Relaxed structures from a DFT study of CH2C(CH)CH2 adsorbed on Si-terminated tetragonal MoSi2(112)

They can include metastable forms and reference structures, such as a clean host or a free molecule. Learned potentials proposed many of the starting structures, and made any amorphous part.

A slab (C4H5Mo24Si60), relaxed in rev-vdW-DF2 with the first 48 atoms held:
93
Lattice="12.8556 0 0 -3.222 9.6417 0 0 0 25" pbc="T T F"
Si 3.178 3.18 6
Si 9.606 3.18 6
Si -0.039 6.394 6
Si 6.389 6.394 6
Si 3.172 9.608 6
Si 9.6 9.608 6
Si 5.609 2.397 6.673
Si 12.036 2.397 6.673
Si 2.392 5.611 6.673
Si 8.82 5.611 6.673
Si -0.825 8.825 6.673
Si 5.603 8.825 6.673
Mo 1.581 1.583 7.321
Mo 8.009 1.583 7.321
Mo 4.793 4.797 7.321
Mo 11.22 4.797 7.321
Mo 1.576 8.011 7.321
Mo 8.004 8.011 7.321
Si 3.982 0.769 7.968
Si 10.41 0.769 7.968
Si 0.765 3.983 7.968
Si 7.193 3.983 7.968
Si 3.977 7.197 7.968
Si 10.404 7.197 7.968
Si 3.196 3.199 8.641
Si 9.624 3.199 8.641
Si -0.02 6.413 8.641
Si 6.407 6.413 8.641
Si 3.191 9.627 8.641
Si 9.619 9.627 8.641
Mo 5.597 2.385 9.289
Mo 12.024 2.385 9.289
Mo 2.38 5.599 9.289
Mo 8.808 5.599 9.289
Mo -0.836 8.813 9.289
Mo 5.591 8.813 9.289
Si 1.57 1.571 9.937
Si 7.997 1.571 9.937
Si 4.781 4.785 9.937
Si 11.209 4.785 9.937
Si 1.564 7.999 9.937
Si 7.992 7.999 9.937
Si 4 0.787 10.609
Si 10.428 0.787 10.609
Si 0.784 4.001 10.609
Si 7.212 4.001 10.609
Si 3.995 7.215 10.609
Si 10.423 7.215 10.609
Mo 3.192 3.178 11.26
Mo 9.633 3.207 11.301
Mo -0.026 6.413 11.272
Mo 6.4 6.411 11.28
Mo 3.18 9.613 11.253
Mo 9.609 9.624 11.284
Si 2.42 5.564 11.836
Si -0.859 8.843 11.838
Si 5.603 2.393 11.853
Si 12.038 2.394 11.87
Si 8.813 5.611 11.883
Si 5.595 8.828 11.852
Si -1.596 4.815 12.552
Si 1.622 8.05 12.591
Si 7.963 1.542 12.722
Si 8.006 8.021 12.708
Si 1.596 1.562 12.759
Si 4.768 4.79 12.795
Mo 0.795 4.003 13.14
Mo 7.228 4.003 13.141
Mo 4.022 0.78 13.175
Mo 10.442 0.816 13.174
Mo 4.001 7.239 13.184
Mo 10.422 7.221 13.165
Si 9.49 3.046 13.872
Si 3.139 3.199 13.881
Si 6.423 6.371 13.877
Si 3.193 9.628 13.87
Si 9.639 9.569 13.904
Si 2.071 5.979 14.201
Si -0.462 8.495 14.208
Si 5.594 2.51 14.333
Si -0.404 5.998 14.341
Si 5.749 8.798 14.329
Si -0.574 2.284 14.422
Si 8.943 5.616 14.438
C 9.714 4.229 15.545
H 8.975 3.646 16.116
C 11.067 4.19 16.099
C -0.992 5.394 16.187
C 11.693 2.897 16.302
H -1.574 6.27 16.506
H 11.005 2.094 16.596
H -0.073 5.269 16.773
H -0.252 2.92 16.914

A slab (C4H5Mo24Si60), relaxed in rev-vdW-DF2 with the first 48 atoms held:
93
Lattice="12.8556 0 0 -3.222 9.6417 0 0 0 25" pbc="T T F"
Si 3.178 3.18 6
Si 9.606 3.18 6
Si -0.039 6.394 6
Si 6.389 6.394 6
Si 3.172 9.608 6
Si 9.6 9.608 6
Si 5.609 2.397 6.673
Si 12.036 2.397 6.673
Si 2.392 5.611 6.673
Si 8.82 5.611 6.673
Si -0.825 8.825 6.673
Si 5.603 8.825 6.673
Mo 1.581 1.583 7.321
Mo 8.009 1.583 7.321
Mo 4.793 4.797 7.321
Mo 11.22 4.797 7.321
Mo 1.576 8.011 7.321
Mo 8.004 8.011 7.321
Si 3.982 0.769 7.968
Si 10.41 0.769 7.968
Si 0.765 3.983 7.968
Si 7.193 3.983 7.968
Si 3.977 7.197 7.968
Si 10.404 7.197 7.968
Si 3.196 3.199 8.641
Si 9.624 3.199 8.641
Si -0.02 6.413 8.641
Si 6.407 6.413 8.641
Si 3.191 9.627 8.641
Si 9.619 9.627 8.641
Mo 5.597 2.385 9.289
Mo 12.024 2.385 9.289
Mo 2.38 5.599 9.289
Mo 8.808 5.599 9.289
Mo -0.836 8.813 9.289
Mo 5.591 8.813 9.289
Si 1.57 1.571 9.937
Si 7.997 1.571 9.937
Si 4.781 4.785 9.937
Si 11.209 4.785 9.937
Si 1.564 7.999 9.937
Si 7.992 7.999 9.937
Si 4 0.787 10.609
Si 10.428 0.787 10.609
Si 0.784 4.001 10.609
Si 7.212 4.001 10.609
Si 3.995 7.215 10.609
Si 10.423 7.215 10.609
Mo 9.616 3.187 11.246
Mo 3.19 3.187 11.258
Mo -0.023 6.401 11.258
Mo 6.404 6.412 11.276
Mo 3.18 9.615 11.26
Mo 9.607 9.615 11.26
Si 5.608 2.403 11.847
Si 2.393 5.613 11.849
Si -0.838 8.835 11.843
Si 12.038 2.379 11.885
Si 8.819 5.625 11.852
Si 5.599 8.842 11.872
Si 1.584 1.576 12.719
Si 8.015 1.559 12.719
Si 4.793 4.776 12.733
Si 11.254 4.781 12.702
Si 1.584 7.991 12.735
Si 8.033 8.025 12.707
Mo 4.019 0.809 13.169
Mo 10.434 0.832 13.166
Mo 0.808 4.012 13.172
Mo 7.244 4.019 13.169
Mo -2.389 7.222 13.159
Mo 4.02 7.238 13.179
Si 9.673 3.144 13.795
Si 3.206 3.143 13.86
Si 0.002 6.348 13.862
Si 6.448 6.312 13.852
Si 3.212 9.569 13.857
Si 9.576 9.495 14.115
Si 5.836 2.287 14.319
Si 9.145 5.44 14.32
Si 2.573 5.531 14.31
Si -0.628 8.733 14.295
Si 5.93 8.558 14.377
Si -0.553 2.239 14.479
C 9.773 0.262 15.488
H 9.029 1.015 15.774
C 11.088 0.456 16
H 8.529 8.034 15.953
C 8.893 9.066 15.954
C 11.608 1.81 16.315
H 10.837 2.556 16.553
H 9.712 9.21 16.671
H -0.447 1.808 17.066

A slab (C4H5Mo24Si60), relaxed in rev-vdW-DF2 with the first 48 atoms held:
93
Lattice="12.8556 0 0 -3.222 9.6417 0 0 0 25" pbc="T T F"
Si 3.178 3.18 6
Si 9.606 3.18 6
Si -0.039 6.394 6
Si 6.389 6.394 6
Si 3.172 9.608 6
Si 9.6 9.608 6
Si 5.609 2.397 6.673
Si 12.036 2.397 6.673
Si 2.392 5.611 6.673
Si 8.82 5.611 6.673
Si -0.825 8.825 6.673
Si 5.603 8.825 6.673
Mo 1.581 1.583 7.321
Mo 8.009 1.583 7.321
Mo 4.793 4.797 7.321
Mo 11.22 4.797 7.321
Mo 1.576 8.011 7.321
Mo 8.004 8.011 7.321
Si 3.982 0.769 7.968
Si 10.41 0.769 7.968
Si 0.765 3.983 7.968
Si 7.193 3.983 7.968
Si 3.977 7.197 7.968
Si 10.404 7.197 7.968
Si 3.196 3.199 8.641
Si 9.624 3.199 8.641
Si -0.02 6.413 8.641
Si 6.407 6.413 8.641
Si 3.191 9.627 8.641
Si 9.619 9.627 8.641
Mo 5.597 2.385 9.289
Mo 12.024 2.385 9.289
Mo 2.38 5.599 9.289
Mo 8.808 5.599 9.289
Mo -0.836 8.813 9.289
Mo 5.591 8.813 9.289
Si 1.57 1.571 9.937
Si 7.997 1.571 9.937
Si 4.781 4.785 9.937
Si 11.209 4.785 9.937
Si 1.564 7.999 9.937
Si 7.992 7.999 9.937
Si 4 0.787 10.609
Si 10.428 0.787 10.609
Si 0.784 4.001 10.609
Si 7.212 4.001 10.609
Si 3.995 7.215 10.609
Si 10.423 7.215 10.609
Mo 3.193 3.192 11.263
Mo 9.617 3.196 11.28
Mo -0.029 6.416 11.266
Mo 6.393 6.401 11.26
Mo 3.182 9.613 11.261
Mo 9.623 9.634 11.31
Si 5.622 2.392 11.846
Si 2.396 5.614 11.841
Si 5.599 8.82 11.849
Si 12.033 2.399 11.876
Si 8.822 5.603 11.852
Si -0.825 8.823 11.878
Si 1.592 1.631 12.623
Si 7.996 1.588 12.745
Si 4.777 4.801 12.716
Si 11.217 4.806 12.735
Si 1.571 8.015 12.729
Si 7.958 7.988 12.692
Mo 0.784 4.028 13.134
Mo 4.016 0.804 13.155
Mo 10.448 0.793 13.158
Mo 7.232 4.019 13.182
Mo 4.011 7.233 13.177
Mo 10.432 7.227 13.15
Si 6.355 0 13.858
Si 3.084 3.169 13.899
Si 9.601 3.206 13.876
Si -0.066 6.44 13.871
Si 6.351 6.423 13.867
Si 9.45 9.505 13.915
Si 5.475 2.616 14.298
Si 2.34 5.715 14.296
Si 8.734 5.824 14.323
Si 5.535 9.021 14.327
Si 11.937 2.608 14.446
Si -0.854 9.01 14.415
C 0.954 0.104 15.504
H -2.698 8.936 16.124
C 0.949 1.431 16.198
C -0.377 2.136 16.258
H 3.038 1.474 16.605
H 11.689 1.481 16.663
C 2.082 1.998 16.659
H -0.313 3.054 16.863
H 2.068 2.972 17.153

A slab (C4H5Mo24Si60), relaxed in rev-vdW-DF2 with the first 48 atoms held:
93
Lattice="12.8556 0 0 -3.222 9.6417 0 0 0 25" pbc="T T F"
Si 3.178 3.18 6
Si 9.606 3.18 6
Si -0.039 6.394 6
Si 6.389 6.394 6
Si 3.172 9.608 6
Si 9.6 9.608 6
Si 5.609 2.397 6.673
Si 12.036 2.397 6.673
Si 2.392 5.611 6.673
Si 8.82 5.611 6.673
Si -0.825 8.825 6.673
Si 5.603 8.825 6.673
Mo 1.581 1.583 7.321
Mo 8.009 1.583 7.321
Mo 4.793 4.797 7.321
Mo 11.22 4.797 7.321
Mo 1.576 8.011 7.321
Mo 8.004 8.011 7.321
Si 3.982 0.769 7.968
Si 10.41 0.769 7.968
Si 0.765 3.983 7.968
Si 7.193 3.983 7.968
Si 3.977 7.197 7.968
Si 10.404 7.197 7.968
Si 3.196 3.199 8.641
Si 9.624 3.199 8.641
Si -0.02 6.413 8.641
Si 6.407 6.413 8.641
Si 3.191 9.627 8.641
Si 9.619 9.627 8.641
Mo 5.597 2.385 9.289
Mo 12.024 2.385 9.289
Mo 2.38 5.599 9.289
Mo 8.808 5.599 9.289
Mo -0.836 8.813 9.289
Mo 5.591 8.813 9.289
Si 1.57 1.571 9.937
Si 7.997 1.571 9.937
Si 4.781 4.785 9.937
Si 11.209 4.785 9.937
Si 1.564 7.999 9.937
Si 7.992 7.999 9.937
Si 4 0.787 10.609
Si 10.428 0.787 10.609
Si 0.784 4.001 10.609
Si 7.212 4.001 10.609
Si 3.995 7.215 10.609
Si 10.423 7.215 10.609
Mo 9.616 3.193 11.247
Mo 3.186 3.2 11.266
Mo -0.019 6.414 11.313
Mo 6.392 6.395 11.267
Mo 3.198 9.621 11.284
Mo 9.608 9.619 11.273
Si 5.552 2.431 11.839
Si 2.351 5.64 11.85
Si 5.634 8.77 11.849
Si 12.037 2.392 11.859
Si 8.823 5.603 11.861
Si -0.814 8.797 11.877
Si 8.074 1.65 12.531
Si 1.591 8.034 12.573
Si 1.565 1.581 12.695
Si 4.825 4.763 12.726
Si 11.193 4.783 12.689
Si 7.97 8.012 12.767
Mo 4.013 0.781 13.123
Mo 10.424 0.816 13.18
Mo 0.797 4 13.16
Mo 7.24 4.005 13.176
Mo -2.407 7.22 13.168
Mo 3.994 7.25 13.176
Si 3.204 3.031 13.903
Si 9.59 3.241 13.859
Si 6.304 6.411 13.899
Si 9.534 9.628 13.862
Si 6.114 1.906 14.138
Si -0.248 6.205 14.103
Si 2.779 5.348 14.225
Si 5.104 9.357 14.158
Si 11.964 2.589 14.335
Si 8.68 5.892 14.331
Si -1.02 9.135 14.393
Si 2.609 9.104 14.519
C 0.641 6.721 15.671
H 1.486 6.063 15.946
C 0.715 8.014 16.164
C -0.506 8.869 16.224
C 2.034 8.621 16.392
H 2.911 0.201 16.695
H 2.799 7.908 16.729
H -1.323 8.348 16.744
H 2.028 9.534 17.005

A slab (C4H5Mo24Si60), relaxed in rev-vdW-DF2 with the first 48 atoms held:
93
Lattice="12.8556 0 0 -3.222 9.6417 0 0 0 25" pbc="T T F"
Si 3.178 3.18 6
Si 9.606 3.18 6
Si -0.039 6.394 6
Si 6.389 6.394 6
Si 3.172 9.608 6
Si 9.6 9.608 6
Si 5.609 2.397 6.673
Si 12.036 2.397 6.673
Si 2.392 5.611 6.673
Si 8.82 5.611 6.673
Si -0.825 8.825 6.673
Si 5.603 8.825 6.673
Mo 1.581 1.583 7.321
Mo 8.009 1.583 7.321
Mo 4.793 4.797 7.321
Mo 11.22 4.797 7.321
Mo 1.576 8.011 7.321
Mo 8.004 8.011 7.321
Si 3.982 0.769 7.968
Si 10.41 0.769 7.968
Si 0.765 3.983 7.968
Si 7.193 3.983 7.968
Si 3.977 7.197 7.968
Si 10.404 7.197 7.968
Si 3.196 3.199 8.641
Si 9.624 3.199 8.641
Si -0.02 6.413 8.641
Si 6.407 6.413 8.641
Si 3.191 9.627 8.641
Si 9.619 9.627 8.641
Mo 5.597 2.385 9.289
Mo 12.024 2.385 9.289
Mo 2.38 5.599 9.289
Mo 8.808 5.599 9.289
Mo -0.836 8.813 9.289
Mo 5.591 8.813 9.289
Si 1.57 1.571 9.937
Si 7.997 1.571 9.937
Si 4.781 4.785 9.937
Si 11.209 4.785 9.937
Si 1.564 7.999 9.937
Si 7.992 7.999 9.937
Si 4 0.787 10.609
Si 10.428 0.787 10.609
Si 0.784 4.001 10.609
Si 7.212 4.001 10.609
Si 3.995 7.215 10.609
Si 10.423 7.215 10.609
Mo 3.178 9.613 11.225
Mo 3.186 3.198 11.262
Mo 9.621 3.188 11.264
Mo -0.025 6.406 11.269
Mo 6.397 6.405 11.266
Mo 9.613 9.621 11.256
Si 12.044 2.395 11.845
Si -0.815 8.825 11.846
Si 5.61 2.408 11.852
Si 2.417 5.617 11.866
Si 8.805 5.606 11.851
Si 5.582 8.825 11.912
Si 8.042 8.03 12.59
Si 4.786 4.82 12.719
Si 11.212 4.784 12.711
Si 1.573 1.595 12.755
Si 8.014 1.562 12.763
Si 1.557 7.992 12.774
Mo 4.007 0.803 13.154
Mo 10.454 0.794 13.178
Mo 0.794 4.018 13.168
Mo 7.252 4.013 13.156
Mo 10.43 7.239 13.17
Mo 3.997 7.279 13.229
Si 6.373 0.012 13.753
Si 3.208 3.244 13.85
Si 9.605 3.174 13.869
Si -0.095 6.413 13.852
Si 9.575 9.622 13.852
Si 6.336 6.227 14.184
Si 5.744 2.356 14.341
Si -0.823 2.506 14.31
Si 8.891 5.625 14.314
Si -0.888 8.991 14.327
Si 2.21 5.813 14.438
Si 6.001 8.598 14.444
C 4.483 8.178 15.493
C 4.188 6.806 15.701
H 5.014 4.801 15.772
C 5.35 5.847 15.803
H 3.844 8.92 15.992
C 2.826 6.324 16.178
H 2.195 7.151 16.544
H 5.919 6.006 16.738
H 2.884 5.529 16.934
